Relaxed structures from a DFT study of Al(Me-amd)(CH3)2 adsorbed on Cu(111)

They can include metastable forms and reference structures, such as a clean host or a free molecule. Learned potentials proposed many of the starting structures, and made any amorphous part.

A slab (AlC6Cu64H15N2), relaxed in rev-vdW-DF2 with the first 32 atoms held:
88
Lattice="10.2041 0 0 -5.102 8.837 0 0 0 25" pbc="T T F"
Cu 1.276 0.736 6
Cu 3.826 0.736 6
Cu 6.378 0.736 6
Cu 8.929 0.736 6
Cu 0 2.946 6
Cu 2.551 2.946 6
Cu 5.102 2.946 6
Cu 7.653 2.946 6
Cu -1.276 5.155 6
Cu 1.275 5.155 6
Cu 3.826 5.155 6
Cu 6.378 5.155 6
Cu -2.551 7.364 6
Cu 0 7.364 6
Cu 2.551 7.364 6
Cu 5.102 7.364 6
Cu 0 0 8.083
Cu 2.551 0 8.083
Cu 5.102 0 8.083
Cu 7.653 0 8.083
Cu -1.276 2.209 8.083
Cu 1.275 2.209 8.083
Cu 3.826 2.209 8.083
Cu 6.378 2.209 8.083
Cu -2.551 4.418 8.083
Cu 0 4.418 8.083
Cu 2.551 4.418 8.083
Cu 5.102 4.418 8.083
Cu -3.827 6.628 8.083
Cu -1.276 6.628 8.083
Cu 1.276 6.628 8.083
Cu 3.826 6.628 8.083
Cu -0.035 1.492 10.134
Cu 2.519 1.495 10.146
Cu 5.067 1.496 10.143
Cu 1.246 3.705 10.139
Cu 3.793 3.699 10.126
Cu -0.035 5.91 10.136
Cu 2.524 5.909 10.138
Cu -3.859 8.118 10.133
Cu -1.305 8.118 10.135
Cu 1.241 8.121 10.136
Cu 3.787 8.116 10.123
Cu 7.611 1.527 10.184
Cu -1.332 3.693 10.174
Cu 6.361 3.708 10.217
Cu -2.608 5.895 10.178
Cu 5.088 5.892 10.175
Cu 3.772 0.747 12.205
Cu 6.319 0.741 12.183
Cu 8.896 0.737 12.165
Cu 1.237 0.762 12.202
Cu -0.011 2.966 12.168
Cu 2.504 2.971 12.22
Cu 5.011 2.956 12.193
Cu -1.288 5.202 12.174
Cu 1.229 5.182 12.199
Cu 3.766 5.163 12.204
Cu -2.587 7.408 12.176
Cu -0.04 7.39 12.21
Cu 2.506 7.388 12.188
Cu 5.047 7.41 12.166
Cu 7.608 2.964 12.39
Cu 6.328 5.195 12.383
N 7.828 3.215 14.384
H 8.495 1.238 14.521
Al 4.715 4.214 14.464
N 6.505 5.127 14.546
H 5.609 7.025 14.648
H 5.488 1.696 14.916
H -0.501 2.429 15.047
C 7.491 4.293 15.046
H 3.281 6.43 14.954
H -2.849 7.048 14.954
C 8.625 2.189 15.061
C 6.428 6.479 15.137
H 2.412 4.934 15.34
H 3.817 2.009 15.43
C 4.828 2.446 15.373
C 3.403 5.417 15.364
H 8.298 2.026 16.1
H 6.218 6.458 16.219
H -1.641 5.67 16.284
H 5.175 2.619 16.411
C -2.079 4.663 16.361
H 3.704 5.511 16.425
H -1.281 3.973 16.646
H 7.377 4.697 17.169

A slab (AlC6Cu64H15N2), relaxed in rev-vdW-DF2 with the first 32 atoms held:
88
Lattice="10.2041 0 0 -5.102 8.837 0 0 0 25" pbc="T T F"
Cu 1.276 0.736 6
Cu 3.826 0.736 6
Cu 6.378 0.736 6
Cu 8.929 0.736 6
Cu 0 2.946 6
Cu 2.551 2.946 6
Cu 5.102 2.946 6
Cu 7.653 2.946 6
Cu -1.276 5.155 6
Cu 1.275 5.155 6
Cu 3.826 5.155 6
Cu 6.378 5.155 6
Cu -2.551 7.364 6
Cu 0 7.364 6
Cu 2.551 7.364 6
Cu 5.102 7.364 6
Cu 0 0 8.083
Cu 2.551 0 8.083
Cu 5.102 0 8.083
Cu 7.653 0 8.083
Cu -1.276 2.209 8.083
Cu 1.275 2.209 8.083
Cu 3.826 2.209 8.083
Cu 6.378 2.209 8.083
Cu -2.551 4.418 8.083
Cu 0 4.418 8.083
Cu 2.551 4.418 8.083
Cu 5.102 4.418 8.083
Cu -3.827 6.628 8.083
Cu -1.276 6.628 8.083
Cu 1.276 6.628 8.083
Cu 3.826 6.628 8.083
Cu -0.036 1.489 10.139
Cu 2.515 1.491 10.133
Cu 5.072 1.49 10.128
Cu 7.616 1.494 10.133
Cu -1.307 3.703 10.135
Cu 1.242 3.703 10.144
Cu 3.788 3.708 10.143
Cu -0.037 5.912 10.133
Cu 2.519 5.913 10.134
Cu 1.244 8.118 10.138
Cu 3.795 8.12 10.133
Cu 6.346 3.731 10.177
Cu -2.603 5.924 10.22
Cu 5.091 5.902 10.172
Cu -3.844 8.106 10.193
Cu -1.336 8.104 10.179
Cu 1.225 0.788 12.185
Cu 3.791 0.788 12.163
Cu 6.34 0.758 12.194
Cu 8.882 0.769 12.19
Cu -0.034 2.966 12.218
Cu 2.504 2.972 12.2
Cu 5.049 2.953 12.171
Cu 7.63 2.953 12.175
Cu -1.275 5.151 12.174
Cu 1.239 5.176 12.197
Cu 3.77 5.189 12.207
Cu -0.012 7.383 12.173
Cu 2.507 7.389 12.22
Cu 5.017 7.396 12.202
Cu 6.331 5.166 12.38
Cu -2.596 7.395 12.388
N -2.385 7.172 14.382
H 3.329 0.33 14.518
Al 4.737 6.106 14.468
N 6.543 5.231 14.553
H 5.684 3.316 14.659
H -4.759 8.651 14.9
H 7.433 3.325 14.953
H 3.344 3.866 14.968
C -2.687 6.082 15.043
H -0.532 8.011 15.046
C 6.496 3.877 15.141
C -1.617 8.22 15.058
H 2.447 5.347 15.347
C 3.448 4.883 15.373
C 4.816 7.88 15.367
H 3.793 8.285 15.44
H -1.951 8.374 16.097
H 6.295 3.893 16.226
H -1.567 4.724 16.26
C -2.024 5.721 16.347
H 3.75 4.799 16.435
H 5.186 7.72 16.399
H -1.237 6.428 16.62
H -2.759 5.67 17.166

A slab (AlC6Cu64H15N2), relaxed in rev-vdW-DF2 with the first 32 atoms held:
88
Lattice="10.2041 0 0 -5.102 8.837 0 0 0 25" pbc="T T F"
Cu 1.276 0.736 6
Cu 3.826 0.736 6
Cu 6.378 0.736 6
Cu 8.929 0.736 6
Cu 0 2.946 6
Cu 2.551 2.946 6
Cu 5.102 2.946 6
Cu 7.653 2.946 6
Cu -1.276 5.155 6
Cu 1.275 5.155 6
Cu 3.826 5.155 6
Cu 6.378 5.155 6
Cu -2.551 7.364 6
Cu 0 7.364 6
Cu 2.551 7.364 6
Cu 5.102 7.364 6
Cu 0 0 8.083
Cu 2.551 0 8.083
Cu 5.102 0 8.083
Cu 7.653 0 8.083
Cu -1.276 2.209 8.083
Cu 1.275 2.209 8.083
Cu 3.826 2.209 8.083
Cu 6.378 2.209 8.083
Cu -2.551 4.418 8.083
Cu 0 4.418 8.083
Cu 2.551 4.418 8.083
Cu 5.102 4.418 8.083
Cu -3.827 6.628 8.083
Cu -1.276 6.628 8.083
Cu 1.276 6.628 8.083
Cu 3.826 6.628 8.083
Cu -0.036 1.491 10.135
Cu 2.515 1.488 10.131
Cu 5.071 1.49 10.129
Cu 7.623 1.491 10.137
Cu -1.31 3.709 10.145
Cu 1.239 3.704 10.143
Cu 6.35 3.702 10.133
Cu -0.034 5.911 10.141
Cu 2.515 5.912 10.143
Cu 5.069 5.911 10.146
Cu 1.25 8.115 10.147
Cu 3.796 8.12 10.141
Cu 3.791 3.712 10.15
Cu -2.581 5.944 10.194
Cu -3.847 8.097 10.204
Cu -1.334 8.108 10.188
Cu 1.219 0.778 12.169
Cu 3.799 0.791 12.158
Cu 6.342 0.766 12.186
Cu 8.886 0.765 12.193
Cu -0.043 2.97 12.212
Cu 2.5 2.968 12.186
Cu 5.062 2.971 12.182
Cu 7.62 2.961 12.197
Cu -1.299 5.174 12.204
Cu 1.23 5.178 12.204
Cu 3.764 5.187 12.234
Cu 6.336 5.157 12.159
Cu -0.019 7.382 12.186
Cu 2.518 7.381 12.249
Cu 5.013 7.369 12.22
Cu -2.58 7.396 12.508
H 6.622 5.144 14.136
N -2.714 7.842 14.548
H 3.06 1.062 14.576
Al 3.616 6.547 14.678
H -0.78 8.641 14.684
H 3.543 3.861 14.847
C 3.3 0.061 14.994
H 7.584 0.135 14.965
H 0.826 1.189 15.016
C -3.952 7.882 15.027
H 1.968 4.622 15.149
C 6.253 5.505 15.131
N 5.493 6.752 15.078
H 1.356 7.621 15.212
C 3.054 4.738 15.3
C 2.394 7.955 15.377
H 5.623 4.707 15.541
C 0.571 0.301 15.616
H 9.688 0.227 15.714
H -3.044 5.638 15.739
H 3.296 0.152 16.095
H 3.246 4.701 16.391
H 2.547 8.014 16.472
H 0.989 0.453 16.626

A slab (AlC6Cu64H15N2), relaxed in rev-vdW-DF2 with the first 32 atoms held:
88
Lattice="10.2041 0 0 -5.102 8.837 0 0 0 25" pbc="T T F"
Cu 1.276 0.736 6
Cu 3.826 0.736 6
Cu 6.378 0.736 6
Cu 8.929 0.736 6
Cu 0 2.946 6
Cu 2.551 2.946 6
Cu 5.102 2.946 6
Cu 7.653 2.946 6
Cu -1.276 5.155 6
Cu 1.275 5.155 6
Cu 3.826 5.155 6
Cu 6.378 5.155 6
Cu -2.551 7.364 6
Cu 0 7.364 6
Cu 2.551 7.364 6
Cu 5.102 7.364 6
Cu 0 0 8.083
Cu 2.551 0 8.083
Cu 5.102 0 8.083
Cu 7.653 0 8.083
Cu -1.276 2.209 8.083
Cu 1.275 2.209 8.083
Cu 3.826 2.209 8.083
Cu 6.378 2.209 8.083
Cu -2.551 4.418 8.083
Cu 0 4.418 8.083
Cu 2.551 4.418 8.083
Cu 5.102 4.418 8.083
Cu -3.827 6.628 8.083
Cu -1.276 6.628 8.083
Cu 1.276 6.628 8.083
Cu 3.826 6.628 8.083
Cu -0.032 1.491 10.143
Cu 2.518 1.492 10.146
Cu 5.066 1.492 10.145
Cu 7.618 1.493 10.148
Cu -1.312 3.702 10.148
Cu 1.243 3.7 10.144
Cu 3.793 3.7 10.144
Cu 6.342 3.701 10.15
Cu -2.586 5.911 10.149
Cu -0.035 5.911 10.148
Cu 5.068 5.909 10.147
Cu -3.859 8.12 10.143
Cu -1.311 8.121 10.147
Cu 2.517 5.916 10.159
Cu 1.246 8.116 10.161
Cu 3.786 8.116 10.159
Cu 1.237 0.759 12.204
Cu 3.783 0.76 12.212
Cu 6.33 0.771 12.198
Cu 8.892 0.77 12.197
Cu -0.042 2.969 12.199
Cu 2.511 2.966 12.206
Cu 5.059 2.968 12.215
Cu 7.609 2.972 12.215
Cu -1.321 5.178 12.213
Cu 1.226 5.168 12.2
Cu 3.792 5.165 12.2
Cu 6.338 5.177 12.214
Cu -2.593 7.387 12.215
Cu -0.055 7.385 12.203
Cu 2.506 7.38 12.248
Cu 5.074 7.386 12.196
H 2.884 7.843 14.176
H 7.516 3.016 14.898
H -0.271 3.341 14.946
H 1.731 0.088 14.985
H 1.393 7.295 15.041
H 2.858 6.261 15.05
C 2.495 7.301 15.075
H 1.231 2.411 15.199
C 0.26 2.67 15.638
C -0.557 1.452 15.934
C 7.507 2.643 15.945
C -3.766 8.727 16.002
N -0.067 0.218 16.114
N 8.317 1.46 16.106
H 6.464 2.403 16.191
H -3.633 7.654 16.195
Al 3.256 8.407 16.541
H 0.44 3.231 16.571
H 7.827 3.474 16.598
H 1.963 0.444 16.723
C 2.921 7.913 18.413
H 3.313 6.91 18.645
H 1.843 7.889 18.642
H 3.39 8.62 19.115
